Relaxed surfaces of ZnAs2 (I4122)

Miller indices refer to the conventional cell with roughly a = 7.6 Å, c = 4.2 Å. A slab's termination, or an adsorbate's site, needn't be the most stable one. Unless it was free, the lattice is the bulk crystal's, which may come from another functional.

A (211) slab (20 As and 10 Zn atoms), relaxed in r2SCAN with the first 9 atoms held:
30
Lattice="5.8403 0 0 -2.4837 8.1622 0 0 0 26.1635" pbc="T T F"
As -0.03 4.725 10.887
Zn 2.092 3.318 11.091
As 2.558 6.401 12.371
Zn 5.012 1.525 13.117
As -0.444 4.049 13.187
As 2.972 4.2 13.321
As -1.685 7.775 13.588
Zn 0.436 6.369 13.792
As 3.386 1.289 15.072
As 5.677 0.327 6.884
As 3.699 6.267 7.649
As 1.52 1.644 8.036
As 0.155 6.213 8.048
Zn 0.371 3.786 8.254
Zn 3.735 0.325 8.372
As 4.149 3.374 9.658
As 1.145 1.045 10.392
Zn -1.522 6.69 10.398
As 4.564 1.182 10.628
Zn 3.328 4.554 15.939
As -2.109 7.074 15.883
As 1.283 7.231 16.006
As 4.977 2.633 16.33
Zn 1.331 1.264 16.577
As 1.791 4.316 17.943
Zn 2.529 7.745 18.32
Zn -0.61 4.575 18.527
As 4.496 1.971 18.656
As 2.071 2.035 18.791
As 3.243 5.678 19.378

A (100) slab (32 As and 16 Zn atoms), relaxed in r2SCAN:
48
Lattice="7.6517 0 0 0 8.7956 0 0 0 29.2433" pbc="T T F"
As 1.911 0.258 7.218
As 1.915 5.239 7.218
Zn 0.496 2.054 7.723
Zn 3.33 3.443 7.723
As 3.413 1.372 8.833
As 0.413 4.125 8.833
As 3.54 6.146 8.836
As 0.285 8.147 8.836
As 1.913 2.749 10.352
As 1.913 7.146 10.394
Zn 7.618 1.065 10.647
Zn 3.859 4.432 10.647
Zn 0.071 5.564 10.976
Zn 3.755 8.729 10.976
As 5.739 2.749 11.145
As 5.739 7.146 11.195
As 4.21 1.684 12.704
As 7.267 3.813 12.704
As 4.202 6.015 12.706
As 7.276 8.278 12.706
As 5.735 0.563 14.244
As 5.743 4.935 14.244
Zn 0.002 6.599 14.582
Zn 3.824 7.693 14.582
Zn 7.65 2.202 14.662
Zn 3.828 3.296 14.662
As 1.909 0.537 14.999
As 1.917 4.96 14.999
As 3.45 1.617 16.537
As 0.376 3.88 16.537
As 3.441 6.082 16.54
As 0.384 8.211 16.54
As 1.913 2.749 18.049
As 1.913 7.146 18.099
Zn 7.581 1.166 18.267
Zn 3.897 4.331 18.267
Zn 3.793 0.034 18.596
Zn 0.033 5.463 18.596
As 5.739 2.749 18.849
As 5.739 7.146 18.891
As 4.111 1.748 20.407
As 7.366 3.749 20.407
As 4.239 5.77 20.41
As 7.239 8.523 20.41
Zn 7.156 6.452 21.52
Zn 4.322 7.841 21.52
As 5.737 0.841 22.026
As 5.741 4.656 22.026

A (110) slab (24 As and 12 Zn atoms), relaxed in r2SCAN with the first 14 atoms held:
36
Lattice="5.8403 0 0 2.5287 8.1484 0 0 0 30.1716" pbc="T T F"
Zn 0 0 12.381
Zn 4.185 4.074 12.381
As 4.214 1.119 14.001
As 5.811 2.955 14.001
As 2.558 5.193 14.001
As 4.155 7.029 14.001
Zn 2.092 2.037 15.086
Zn 6.277 6.111 15.086
As 4.628 0.101 16.171
As 5.397 3.973 16.171
As 2.972 4.175 16.171
As 3.741 8.048 16.171
Zn 5.012 2.037 17.791
Zn 3.357 6.111 17.791
Zn 4.421 1.347 8.11
As 0.927 0.795 8.534
As 4.969 5.022 8.504
As 7.635 7.107 8.477
As 3.268 3.325 8.626
Zn 6.906 4.074 9.699
Zn 5.498 8.045 9.865
As 6.221 1.864 10.712
As 4.502 5.951 10.715
As 3.76 2.153 10.784
As 2.055 6.224 10.761
As 0.834 0.949 19.38
As 4.992 5.08 19.437
As 3.459 3.154 19.452
As 7.638 7.183 19.467
Zn 1.323 4.115 20.252
Zn 3.081 0.028 20.517
As 6.168 2.144 21.535
As 3.767 2.139 21.649
As 4.611 5.882 21.724
As 2.13 6.057 21.673
Zn 3.467 8.081 22.018

A (411) slab (28 As and 14 Zn atoms), relaxed in r2SCAN with the first 16 atoms held:
42
Lattice="8.5317 0 0 0.0308 8.8254 0 0 0 25.352" pbc="T T F"
As 1.963 2.16 10.559
As 6.569 2.487 10.812
As 4.544 8.003 10.991
Zn 5.131 5.52 11.115
Zn 4.266 1.659 11.543
As 7.419 0.606 12.099
As 7.095 4.364 12.269
As 3.168 4.691 12.522
As 1.113 1.381 12.701
Zn 1.731 7.724 12.825
Zn 0.866 3.862 13.253
As 4.018 2.809 13.809
As 3.694 6.567 13.978
As 8.3 6.894 14.232
As 6.244 3.584 14.41
Zn 6.832 1.102 14.535
As 3.417 3.395 6.85
As 0.41 5.964 6.946
As 1.192 3.691 7.341
As 4.81 6.788 7.314
Zn 2.532 6.459 7.998
Zn 3.517 1.334 8.073
As 5.541 4.964 8.723
As 5.358 8.657 8.776
As 1.399 0.284 9.102
As 7.84 5.791 9.132
Zn 0.09 3.483 9.629
Zn 7.665 8.261 9.737
As 2.288 7.249 10.438
Zn 6.017 6.141 15.087
As 0.82 4.952 15.394
Zn 2.636 8.441 15.776
As 0.228 8.777 15.757
As 4.884 0.373 16.058
Zn 3.705 3.519 16.225
As 2.892 5.837 16.194
Zn 6.622 3.148 17.178
As 5.698 7.242 17.312
As 0.33 3.831 17.529
As 4.637 2.049 17.84
As 7.808 8.294 17.983
Zn 8.436 6.051 18.051
